Relaxed structures: CoTeI

One point defect at a time was put into a sheet of CoTeI: I vacancy; Te-on-I antisite. The perfect cell has 36 atoms. Its lattice was held, and the atoms relaxed.

A sheet of CoTeI, relaxed in r2SCAN:
36
Lattice="10.1208 0 0 -5.0604 11.3347 0 0 0 18.8753" pbc="T T F"
I 0 1.889 6.497
I 5.06 1.889 6.497
I 0 5.667 6.497
I 5.06 5.667 6.497
I 0 9.446 6.497
I 5.06 9.446 6.497
Co 0 0 8.292
Co 5.06 0 8.292
Co 0 3.778 8.292
Co 5.06 3.778 8.292
Co 0 7.556 8.292
Co 5.06 7.556 8.292
Te 2.53 0 8.899
Te 7.591 0 8.899
Te 2.53 3.778 8.899
Te 7.591 3.778 8.899
Te -2.53 7.556 8.899
Te 2.53 7.556 8.899
Te 0 1.889 9.976
Te 5.06 1.889 9.976
Te 0 5.667 9.976
Te 5.06 5.667 9.976
Te 0 9.446 9.976
Te 5.06 9.446 9.976
Co 2.53 1.889 10.583
Co 7.591 1.889 10.583
Co -2.53 5.667 10.583
Co 2.53 5.667 10.583
Co -2.53 9.446 10.583
Co 2.53 9.446 10.583
I 2.53 0 12.379
I 7.591 0 12.379
I 2.53 3.778 12.379
I 7.591 3.778 12.379
I -2.53 7.556 12.379
I 2.53 7.556 12.379

A sheet of CoTeI, relaxed in PBEsol:
36
Lattice="9.9559 0 0 -4.9779 11.2403 0 0 0 18.8753" pbc="T T F"
I 0 1.873 6.541
I 4.978 1.873 6.541
I 0 5.62 6.541
I 4.978 5.62 6.541
I 0 9.367 6.541
I 4.978 9.367 6.541
Co 0 0 8.287
Co 4.978 0 8.287
Co 0 3.747 8.287
Co 4.978 3.747 8.287
Co 0 7.494 8.287
Co 4.978 7.494 8.287
Te 2.489 0 8.925
Te 7.467 0 8.925
Te 2.489 3.747 8.925
Te 7.467 3.747 8.925
Te -2.489 7.494 8.925
Te 2.489 7.494 8.925
Te 0 1.873 9.95
Te 4.978 1.873 9.95
Te 0 5.62 9.95
Te 4.978 5.62 9.95
Te 0 9.367 9.95
Te 4.978 9.367 9.95
Co 2.489 1.873 10.588
Co 7.467 1.873 10.588
Co -2.489 5.62 10.588
Co 2.489 5.62 10.588
Co -2.489 9.367 10.588
Co 2.489 9.367 10.588
I 2.489 0 12.334
I 7.467 0 12.334
I 2.489 3.747 12.334
I 7.467 3.747 12.334
I -2.489 7.494 12.334
I 2.489 7.494 12.334

A neutral I vacancy in a sheet of CoTeI, 36-atom cell, relaxed in r2SCAN:
35
Lattice="10.1208 0 0 -5.0604 11.3347 0 0 0 18.8753" pbc="T T F"
I 5.06 1.889 6.48
I 0 5.562 6.523
I 5.06 5.697 6.495
I 0 9.416 6.495
I 5.06 9.551 6.523
Co 5.06 3.79 8.282
Co 0 7.53 8.316
Co 5.06 7.583 8.316
Co 0 11.323 8.282
Co 0 3.852 8.4
Co 5.06 11.261 8.4
Te 2.516 0.026 8.872
Te 7.605 0.026 8.872
Te 2.516 3.752 8.872
Te 7.605 3.752 8.872
Te -2.53 7.556 8.873
Te 2.53 7.556 8.873
Te 0 1.889 9.975
Te 5.06 1.889 9.961
Te 0 5.711 10.041
Te 5.06 5.662 9.966
Te 5.06 9.402 10.041
Te 0 9.451 9.966
Co 2.552 1.889 10.584
Co 7.569 1.889 10.584
Co -2.524 5.667 10.567
Co 2.524 5.667 10.567
Co -2.536 9.446 10.567
Co 2.536 9.446 10.567
I -2.53 7.556 12.35
I 2.53 7.556 12.35
I 2.555 3.785 12.368
I 7.566 3.785 12.368
I -2.506 11.328 12.368
I 2.506 11.328 12.368

A neutral I vacancy in a sheet of CoTeI, 36-atom cell, relaxed in PBEsol:
35
Lattice="9.9559 0 0 -4.9779 11.2403 0 0 0 18.8753" pbc="T T F"
I 4.978 1.873 6.526
I 4.978 5.644 6.544
I 0 9.343 6.544
I 0 5.527 6.567
I 4.978 9.46 6.567
Co 4.978 3.758 8.283
Co 0 7.461 8.31
Co 4.978 7.526 8.31
Co 0 11.229 8.283
Co 0 3.809 8.385
Co 4.978 11.178 8.385
Te 2.475 0.031 8.903
Te 7.481 0.031 8.903
Te 2.475 3.716 8.903
Te 7.481 3.716 8.903
Te -2.489 7.494 8.898
Te 2.489 7.494 8.898
Te 0 1.873 9.945
Te 4.978 1.873 9.941
Te 4.978 5.613 9.942
Te 0 9.374 9.942
Te 0 5.664 10.014
Te 4.978 9.323 10.014
Co 2.509 1.873 10.599
Co 7.446 1.873 10.599
Co -2.478 5.617 10.57
Co 2.478 5.617 10.57
Co -2.5 9.37 10.57
Co 2.5 9.37 10.57
I 2.508 3.756 12.327
I 7.448 3.756 12.327
I -2.489 7.494 12.306
I 2.489 7.494 12.306
I -2.47 11.231 12.327
I 2.47 11.231 12.327

A neutral Te-on-I antisite in a sheet of CoTeI, 36-atom cell, spin-polarized, relaxed in r2SCAN:
36
Lattice="10.1208 0 0 -5.0604 11.3347 0 0 0 18.8753" pbc="T T F"
I 5.06 1.889 6.479
I 0 5.659 6.466
I 5.06 5.669 6.473
I 0 9.444 6.473
I 5.06 9.454 6.466
Te 0 1.889 6.666
Co 0 0.023 8.278
Co 5.06 0 8.27
Co 0 3.756 8.278
Co 5.06 3.778 8.27
Co 0 7.556 8.264
Co 5.06 7.557 8.264
Te 2.528 3.784 8.904
Te 7.592 3.784 8.904
Te -2.53 7.556 8.902
Te 2.53 7.556 8.902
Te -2.532 11.329 8.904
Te 2.532 11.329 8.904
Te 0 1.889 9.971
Te 5.06 1.889 9.968
Te 0 5.686 9.975
Te 5.06 5.673 9.962
Te 0 9.44 9.962
Te 5.06 9.427 9.975
Co 2.526 1.889 10.586
Co 7.594 1.889 10.586
Co 2.536 5.674 10.596
Co 7.585 5.674 10.596
Co -2.525 9.439 10.596
Co 2.525 9.439 10.596
I 2.528 0 12.379
I 7.593 0 12.379
I 2.528 3.778 12.379
I 7.593 3.778 12.379
I -2.53 7.556 12.401
I 2.53 7.556 12.401

A neutral Te-on-I antisite in a sheet of CoTeI, 36-atom cell, spin-polarized, relaxed in PBEsol:
36
Lattice="9.9559 0 0 -4.9779 11.2403 0 0 0 18.8753" pbc="T T F"
I 4.978 1.873 6.549
I 0 5.62 6.528
I 4.978 5.614 6.53
I 0 9.373 6.53
I 4.978 9.367 6.528
Te 0 1.873 6.694
Co 0 0.008 8.283
Co 4.978 0.003 8.287
Co 0 3.739 8.283
Co 4.978 3.744 8.287
Co 0 7.501 8.271
Co 4.978 7.486 8.271
Te 2.491 3.753 8.923
Te 7.465 3.753 8.923
Te -2.489 7.494 8.921
Te 2.489 7.494 8.921
Te -2.487 11.234 8.923
Te 2.487 11.234 8.923
Te 0 1.873 9.931
Te 4.978 5.625 9.947
Te 0 9.363 9.947
Te 4.978 1.873 9.958
Te 0 5.643 9.954
Te 4.978 9.344 9.954
Co 2.482 1.873 10.575
Co 7.474 1.873 10.575
Co -2.493 5.628 10.59
Co 2.493 5.628 10.59
Co -2.485 9.359 10.59
Co 2.485 9.359 10.59
I 2.47 0.001 12.322
I 7.485 0.001 12.322
I 2.47 3.746 12.322
I 7.485 3.746 12.322
I -2.489 7.494 12.348
I 2.489 7.494 12.348
